Relaxed structures: Pm-3m HoRh(100) on Fm-3m CaO(100)

5 cells of HoRh(100) on 5 of CaO(100), with [01-2] along [01-3]; the film is strained by +0.4% and +0.4% in the plane and −0.4% along its normal. The learned potential PET-MAD placed the film on the substrate, for up to three pairs of terminations. DFT then relaxed up to 6 Å on each side of the interface, with the rest of the substrate held and the rest of the film rigid, and the same atoms of each slab alone.

The interface (40 Ca, 20 Ho, 40 O and 20 Rh atoms), relaxed in r2SCAN+rVV10:
120
Lattice="3.3892 6.7783 0 -6.7783 3.3892 0 0 0 44.8" pbc="T T F"
Ca -1.694 1.692 7.132
Ca -5.083 5.081 7.132
Ca -1.694 5.081 7.132
Ca 1.696 5.081 7.132
Ca -1.694 8.47 7.132
O -3.39 3.386 7.163
O -0.001 3.386 7.163
O -3.39 6.775 7.163
O -0.001 6.775 7.163
O 3.389 6.775 7.163
O -1.695 1.694 9.508
Ca -6.778 3.388 9.498
Ca -3.389 3.388 9.498
Ca 0.001 3.388 9.498
O -5.085 5.084 9.508
O -1.695 5.084 9.508
O 1.694 5.084 9.508
Ca -3.389 6.777 9.498
Ca 0.001 6.777 9.498
O -1.695 8.473 9.508
O 0 0 11.89
Ca -1.695 1.695 11.89
O -3.389 3.389 11.89
O 0 3.389 11.89
Ca -5.084 5.084 11.89
Ca -1.695 5.084 11.89
Ca 1.695 5.084 11.89
O -3.389 6.778 11.89
O 0 6.778 11.89
Ca -1.695 8.473 11.89
Ca 0 0 14.287
O -1.695 1.695 14.287
Ca -3.389 3.389 14.287
Ca 0 3.389 14.287
O -5.084 5.084 14.287
O -1.695 5.084 14.287
O 1.695 5.084 14.287
Ca -3.389 6.778 14.287
Ca 0 6.778 14.287
O -1.695 8.473 14.287
O 0 0 16.683
Ca -1.695 1.695 16.683
O -3.389 3.389 16.683
O 0 3.389 16.683
Ca -5.084 5.084 16.683
Ca -1.695 5.084 16.683
Ca 1.695 5.084 16.683
O -3.389 6.778 16.683
O 0 6.778 16.683
Ca -1.695 8.473 16.683
Ca 0 0 19.08
O -1.695 1.695 19.08
Ca -3.389 3.389 19.08
Ca 0 3.389 19.08
O -5.084 5.084 19.08
O -1.695 5.084 19.08
O 1.695 5.084 19.08
Ca -3.389 6.778 19.08
Ca 0 6.778 19.08
O -1.695 8.473 19.08
Ca -1.694 1.695 21.488
O -3.384 3.392 21.462
O 0.003 3.385 21.462
Ca -5.085 5.086 21.46
Ca -1.696 5.082 21.46
Ca 1.698 5.087 21.46
O -3.388 6.779 21.503
O -0.001 6.783 21.462
O 3.386 6.777 21.462
Ca -1.691 8.471 21.46
Ca 0.071 3.405 23.837
Ca -3.402 3.46 23.838
O -1.681 5.045 23.803
O -5.121 5.072 23.803
O 1.684 5.124 23.803
Ca -0.068 6.764 23.838
O -1.653 8.486 23.803
Ca -3.372 10.099 23.838
O -1.692 1.696 23.927
Ca -3.388 6.779 23.941
Rh -1.439 4.519 25.993
Rh -5.647 4.833 25.993
Rh 1.446 5.651 25.993
Rh -1.125 8.726 25.993
Ho -1.691 1.696 26.172
Rh -3.385 6.78 26.643
Ho 0.856 3.607 27.519
Ho -3.602 4.243 27.519
Ho -0.847 6.563 27.519
Ho -3.168 9.318 27.519
Rh -1.35 4.091 29.184
Rh -6.073 4.746 29.184
Rh 1.359 6.08 29.184
Rh -0.695 8.815 29.184
Rh -3.385 6.78 29.314
Ho -1.69 1.697 30.768
Ho 1.022 3.73 30.768
Ho -3.723 4.408 30.768
Ho -1.012 6.441 30.768
Ho -3.045 9.153 30.768
Rh -4.062 2.035 32.449
Rh -1.351 4.069 32.449
Rh -6.096 4.747 32.449
Rh 1.361 6.103 32.449
Rh -3.384 6.78 32.449
Ho -1.687 1.699 34.153
Ho 1.025 3.733 34.153
Ho -3.72 4.41 34.153
Ho -1.009 6.444 34.153
Ho -3.042 9.155 34.153
Rh -4.065 2.032 35.938
Rh -1.353 4.066 35.938
Rh -6.098 4.743 35.938
Rh 1.358 6.099 35.938
Rh -3.387 6.777 35.938
Ho -1.692 1.693 37.511
Ho 1.019 3.727 37.511
Ho -3.726 4.404 37.511
Ho -1.014 6.438 37.511
Ho -3.048 9.149 37.511

The strained slab of Pm-3m HoRh(100) alone (20 Ho and 20 Rh atoms), relaxed in r2SCAN+rVV10:
40
Lattice="3.3892 6.7783 0 -6.7783 3.3892 0 0 0 25.6" pbc="T T F"
Rh -4.057 2.036 7.211
Rh -1.344 4.07 7.211
Rh -6.089 4.747 7.211
Rh 1.366 6.102 7.211
Rh -3.378 6.781 7.211
Ho -1.684 1.697 8.451
Ho 1.028 3.731 8.453
Ho -3.717 4.409 8.453
Ho -1.006 6.442 8.453
Ho -3.039 9.153 8.453
Rh -4.056 2.037 10.201
Rh -1.345 4.071 10.201
Rh -6.09 4.749 10.201
Rh 1.367 6.104 10.201
Rh -3.378 6.782 10.201
Ho -1.683 1.699 11.794
Ho 1.028 3.733 11.794
Ho -3.717 4.411 11.794
Ho -1.006 6.444 11.794
Ho -3.039 9.156 11.794
Rh -4.056 2.038 13.475
Rh -1.344 4.072 13.475
Rh -6.089 4.75 13.475
Rh 1.367 6.105 13.475
Rh -3.378 6.783 13.475
Ho -1.681 1.702 15.178
Ho 1.031 3.735 15.178
Ho -3.714 4.413 15.178
Ho -1.003 6.447 15.178
Ho -3.036 9.158 15.178
Rh -4.058 2.035 16.963
Rh -1.347 4.068 16.963
Rh -6.092 4.746 16.963
Rh 1.364 6.102 16.963
Rh -3.381 6.78 16.963
Ho -1.686 1.696 18.537
Ho 1.026 3.729 18.537
Ho -3.719 4.407 18.537
Ho -1.008 6.441 18.537
Ho -3.042 9.152 18.537

The interface (40 Ca, 20 Ho, 40 O and 20 Rh atoms), relaxed in r2SCAN+rVV10:
120
Lattice="3.3892 6.7783 0 -6.7783 3.3892 0 0 0 44.8" pbc="T T F"
Ca -1.694 1.692 6.577
O -3.39 3.386 6.608
O -0.001 3.386 6.608
Ca -5.083 5.081 6.577
Ca -1.694 5.081 6.577
Ca 1.696 5.081 6.577
O -3.39 6.775 6.608
O -0.001 6.775 6.608
O 3.389 6.775 6.608
Ca -1.694 8.47 6.577
Ca -6.778 3.388 8.943
Ca -3.389 3.388 8.943
Ca 0.001 3.388 8.943
Ca -3.389 6.777 8.943
Ca 0.001 6.777 8.943
O -1.695 1.694 8.953
O -5.085 5.084 8.953
O -1.695 5.084 8.953
O 1.694 5.084 8.953
O -1.695 8.473 8.953
O 0 0 11.335
Ca -1.695 1.695 11.335
O -3.389 3.389 11.335
O 0 3.389 11.335
Ca -5.084 5.084 11.335
Ca -1.695 5.084 11.335
Ca 1.695 5.084 11.335
O -3.389 6.778 11.335
O 0 6.778 11.335
Ca -1.695 8.473 11.335
Ca 0 0 13.731
O -1.695 1.695 13.731
Ca -3.389 3.389 13.731
Ca 0 3.389 13.731
O -5.084 5.084 13.731
O -1.695 5.084 13.731
O 1.695 5.084 13.731
Ca -3.389 6.778 13.731
Ca 0 6.778 13.731
O -1.695 8.473 13.731
O 0 0 16.128
Ca -1.695 1.695 16.128
O -3.389 3.389 16.128
O 0 3.389 16.128
Ca -5.084 5.084 16.128
Ca -1.695 5.084 16.128
Ca 1.695 5.084 16.128
O -3.389 6.778 16.128
O 0 6.778 16.128
Ca -1.695 8.473 16.128
Ca 0 0 18.524
O -1.695 1.695 18.524
Ca -3.389 3.389 18.524
Ca 0 3.389 18.524
O -5.084 5.084 18.524
O -1.695 5.084 18.524
O 1.695 5.084 18.524
Ca -3.389 6.778 18.524
Ca 0 6.778 18.524
O -1.695 8.473 18.524
Ca 1.695 5.084 20.847
Ca -1.7 1.702 20.925
O -3.389 3.39 20.893
O 0.033 3.421 20.939
Ca -5.078 5.077 20.925
Ca -1.701 5.079 20.925
O 0.032 6.746 20.939
O 3.356 6.747 20.939
O -3.421 6.812 20.939
Ca -1.688 8.479 20.925
O -1.686 1.694 23.196
O -5.092 5.086 23.197
O -1.693 5.093 23.196
O -1.696 8.465 23.197
Ca -6.75 3.427 23.343
Ca -0.028 3.352 23.344
Ca -3.351 6.75 23.344
Ca -0.037 6.807 23.344
Ca -3.389 3.39 23.355
O 1.695 5.086 23.997
Ho 1.695 5.089 26.271
Ho -1.067 2.981 26.867
Ho -5.712 3.813 26.865
Ho -2.972 5.72 26.868
Ho -0.416 7.852 26.866
Rh 1.377 2.775 28.242
Rh -0.621 5.409 28.242
Rh 2.012 7.407 28.242
Rh -2.767 8.164 28.241
Rh -3.389 3.397 28.377
Ho 1.695 5.092 29.924
Ho -1.005 3.054 30.087
Ho -5.773 3.741 30.086
Ho -3.046 5.781 30.087
Ho -0.343 7.792 30.086
Rh -1.355 0.686 31.696
Rh 1.356 2.719 31.696
Rh -3.389 3.397 31.696
Rh -0.678 5.431 31.696
Rh -2.711 8.142 31.696
Ho -1.017 3.058 33.376
Ho -5.761 3.736 33.376
Ho 1.695 5.092 33.376
Ho -3.05 5.769 33.376
Ho -0.339 7.803 33.376
Rh -1.355 0.683 35.011
Rh 1.356 2.716 35.011
Rh -3.389 3.394 35.011
Rh -0.678 5.428 35.011
Rh -2.711 8.139 35.011
Ho -1.018 3.051 36.787
Ho -5.762 3.729 36.787
Ho 1.694 5.084 36.787
Ho -3.051 5.762 36.787
Ho -0.34 7.796 36.787
Rh 1.355 2.71 38.098
Rh -3.39 3.388 38.098
Rh -0.679 5.421 38.098
Rh 2.033 7.455 38.098
Rh -2.712 8.133 38.098

The strained slab of Pm-3m HoRh(100) alone (20 Ho and 20 Rh atoms), relaxed in r2SCAN+rVV10:
40
Lattice="3.3892 6.7783 0 -6.7783 3.3892 0 0 0 25.6" pbc="T T F"
Ho -1.018 3.06 7.202
Ho -5.763 3.738 7.202
Ho 1.693 5.093 7.202
Ho -3.051 5.771 7.201
Ho -0.34 7.805 7.202
Rh -1.357 0.688 8.683
Rh 1.354 2.721 8.683
Rh -3.39 3.399 8.683
Rh -0.679 5.433 8.683
Rh -2.713 8.144 8.683
Ho -1.018 3.061 10.489
Ho -5.763 3.739 10.489
Ho 1.694 5.095 10.489
Ho -3.051 5.773 10.489
Ho -0.34 7.806 10.489
Rh -1.357 0.689 12.126
Rh 1.355 2.722 12.126
Rh -3.39 3.4 12.126
Rh -0.679 5.434 12.126
Rh -2.712 8.145 12.126
Ho -1.018 3.061 13.806
Ho -5.763 3.739 13.806
Ho 1.693 5.095 13.806
Ho -3.051 5.772 13.806
Ho -0.34 7.806 13.806
Rh -1.357 0.686 15.441
Rh 1.355 2.719 15.441
Rh -3.39 3.397 15.441
Rh -0.679 5.431 15.441
Rh -2.712 8.142 15.441
Ho -1.019 3.054 17.217
Ho -5.764 3.732 17.217
Ho 1.693 5.087 17.217
Ho -3.052 5.765 17.217
Ho -0.341 7.799 17.217
Rh -1.358 0.68 18.528
Rh 1.354 2.713 18.528
Rh -3.391 3.391 18.528
Rh -0.68 5.424 18.528
Rh -2.713 8.136 18.528
